Relaxed surfaces of CaSr2TeO6 (P21/c)

Miller indices refer to the conventional cell with roughly a = 5.8 Å, b = 5.8 Å, c = 10.0 Å, beta = 125.0°. A slab's termination, or an adsorbate's site, needn't be the most stable one. Unless it was free, the lattice is the bulk crystal's, which may come from another functional.

A (001) slab (4 Ca, 24 O, 8 Sr and 4 Te atoms), relaxed in r2SCAN with the first 17 atoms held:
40
Lattice="5.7949 0 0 0 5.8582 0 0 0 30.3226" pbc="T T F"
Ca 5.762 0 12.167
Te 2.865 2.929 12.167
O 3.956 1.373 12.525
O 4.398 4.059 12.478
O 2.414 3.062 14.038
Sr 5.707 2.717 14.22
Sr 2.905 5.647 14.223
O 0.403 0.133 14.404
O 4.655 4.302 15.918
O 4.213 1.13 15.965
Te 5.746 0 16.276
Ca 2.849 2.929 16.276
O 1.042 1.556 16.634
O 1.484 4.728 16.587
O 5.295 5.725 18.147
Sr 2.793 0.212 18.329
Sr 5.786 3.141 18.332
O 4.683 4.439 7.669
O 4.398 1.275 7.895
Ca 2.947 2.999 7.929
Te 5.74 0.016 8.227
O 1.226 1.427 8.392
O 1.424 4.661 8.406
Sr 0.029 3.071 10.04
O 5.312 5.723 10.034
Sr 2.817 0.209 10.09
O 3.295 2.819 10.257
O 1.336 1.795 11.833
O 1.775 4.486 11.813
O 3.252 2.796 18.519
O 1.272 1.846 20.119
O 1.814 4.525 20.098
Te 2.865 2.918 20.407
Ca 5.708 5.821 20.441
O 3.878 1.305 20.708
O 4.459 3.957 20.657
Sr 0.023 2.582 22.297
O 2.487 3.061 22.298
Sr 2.659 5.662 22.3
O 0.379 0.25 22.613

A (11-1) slab (6 Ca, 36 O, 12 Sr and 6 Te atoms), relaxed in r2SCAN with the first 20 atoms held:
60
Lattice="8.2182 0 0 -0.0228 8.2401 0 0 0 26.2976" pbc="T T F"
O 5.937 7.933 11.82
O 0.319 5.905 11.911
O 3.758 6.268 11.933
O 1.839 3.624 12.007
Ca 4.075 4.03 12.229
Te 8.184 4.03 12.229
Te 4.063 8.15 12.229
Ca 8.173 8.15 12.229
O 4.392 1.792 12.525
O 7.83 2.156 12.546
O 6.311 4.437 12.451
O 2.213 0.128 12.638
O 0.271 4.306 14.114
Sr 2.008 6.185 14.106
O 4.417 7.812 14.1
Sr 2.022 2.132 14.174
Sr 6.128 1.764 14.404
O 3.71 4.323 14.478
Sr 6.119 5.951 14.471
O 7.856 7.83 14.463
O 5.856 4.085 7.604
O 0.06 1.777 7.885
O 1.794 7.962 7.898
O 3.895 2.209 7.982
Ca 8.097 4.03 7.975
Ca 4.063 8.206 8.002
Te 4.126 4.05 8.278
Te 8.19 8.19 8.302
O 2.216 4.184 8.437
O 6.323 0.014 8.458
O 4.153 5.95 8.486
O 8.054 6.292 8.464
Sr 2.026 2.087 9.954
Sr 2.037 6.242 10.01
O 0.314 0.247 10.111
O 4.525 3.782 10.081
Sr 6.139 5.987 10.213
O 3.755 0.242 10.327
Sr 6.143 1.839 10.322
O 7.891 3.763 10.3
O 5.92 3.738 16.008
O 0.347 1.731 16.067
O 3.714 2.123 16.088
O 1.808 7.685 16.104
Te 4.032 4.005 16.367
Ca 8.206 3.975 16.413
Ca 4.074 8.123 16.388
Te 8.151 8.096 16.351
O 6.312 0.31 16.531
O 4.39 5.881 16.634
O 7.764 6.222 16.62
O 2.184 4.279 16.785
Sr 2.072 1.908 18.165
Sr 2.103 6.426 18.215
O 0.241 0.058 18.251
O 4.367 3.709 18.261
Sr 6.147 1.954 18.355
Sr 6.18 5.595 18.377
O 3.586 0.071 18.558
O 7.655 3.762 18.592

A (10-2) slab (12 Ca, 72 O, 24 Sr and 12 Te atoms), relaxed in r2SCAN with the first 44 atoms held:
120
Lattice="10.0371 0 0 0 11.7165 0 0 0 29.634" pbc="T T F"
Ca 0 0 12.445
Ca 5.019 2.929 12.445
Ca 0 5.858 12.445
Ca 5.019 8.787 12.445
O 7.955 0.133 13.373
O 2.937 2.796 13.373
O 7.955 5.991 13.373
O 2.937 8.654 13.373
Sr 3.37 0.212 13.669
Sr 8.388 2.717 13.669
O 0.528 4.059 13.741
O 5.547 4.728 13.741
Sr 3.37 6.07 13.669
Sr 8.388 8.576 13.669
O 0.528 9.917 13.741
O 5.547 10.587 13.741
O 0.744 1.373 14.129
O 5.763 1.556 14.129
O 0.744 7.231 14.129
O 5.763 7.414 14.129
Te 6.682 0 14.817
Te 1.663 2.929 14.817
Te 6.682 5.858 14.817
Te 1.663 8.787 14.817
O 7.601 4.302 15.505
O 2.583 4.485 15.505
O 7.601 10.161 15.505
O 2.583 10.343 15.505
O 7.817 1.13 15.893
O 2.798 1.799 15.893
O 7.817 6.988 15.893
O 2.798 7.658 15.893
Sr 4.976 3.141 15.965
Sr 9.995 5.647 15.965
Sr 4.976 8.999 15.965
Sr 9.995 11.505 15.965
O 0.39 3.062 16.261
O 5.409 5.725 16.261
O 0.39 8.92 16.261
O 5.409 11.583 16.261
Ca 3.327 0 17.189
Ca 8.346 2.929 17.189
Ca 3.327 5.858 17.189
Ca 8.346 8.787 17.189
Ca 1.699 8.864 7.944
Ca 6.718 11.64 7.944
O 4.78 0.389 8.624
O 9.798 8.398 8.624
O 9.703 3.006 8.777
O 4.685 5.781 8.777
O 7.323 9.776 8.767
O 2.305 10.728 8.767
Sr 4.649 3.151 8.909
Sr 9.668 5.637 8.909
O 7.061 3.89 9.118
O 2.042 4.898 9.118
Sr 0.323 0.552 9.18
Sr 5.342 8.236 9.18
O 7.779 1.145 9.29
O 2.76 7.643 9.29
O 2.557 1.652 9.45
O 7.575 7.135 9.45
Te 3.443 0.042 10.005
Te 8.461 8.745 10.005
Te 8.325 2.853 10.071
Te 3.307 5.934 10.071
O 4.35 10.15 10.575
O 9.369 10.354 10.575
O 4.048 4.315 10.926
O 9.067 4.473 10.926
Sr 1.621 3.254 11.136
Sr 6.639 5.533 11.136
O 9.562 1.814 11.195
O 4.543 6.973 11.195
O 4.483 1.044 11.269
O 9.502 7.743 11.269
Sr 1.659 8.918 11.285
Sr 6.677 11.586 11.285
O 7.079 9.013 11.366
O 2.06 11.491 11.366
O 7.058 2.716 11.514
O 2.04 6.071 11.514
O 1.316 0.058 18.183
O 6.334 8.729 18.183
O 6.275 2.86 18.259
O 1.256 5.927 18.259
Sr 1.67 2.719 18.363
Sr 6.688 6.068 18.363
O 3.839 9.86 18.441
O 8.858 10.644 18.441
O 3.838 4.089 18.543
O 8.857 4.698 18.543
Sr 6.609 0.211 18.642
Sr 1.59 8.576 18.642
O 9.302 1.652 18.743
O 4.283 7.135 18.743
O 3.977 1.417 18.978
O 8.995 7.37 18.978
Te 10.008 0.046 19.575
Te 4.989 8.741 19.575
Te 4.919 2.97 19.691
Te 9.937 5.818 19.691
O 0.742 10.194 20.33
O 5.761 10.31 20.33
O 0.829 4.208 20.35
O 5.847 4.579 20.35
Sr 8.165 2.942 20.453
Sr 3.147 5.845 20.453
Sr 8.21 9.308 20.533
Sr 3.192 11.196 20.533
O 1.206 1.142 20.654
O 6.017 1.85 20.717
O 0.998 6.937 20.717
O 6.225 7.646 20.654
O 8.584 0.157 20.811
O 3.565 8.63 20.811
O 3.626 3.311 21.118
O 8.645 5.476 21.118
Ca 1.677 2.862 21.755
Ca 6.696 5.925 21.755
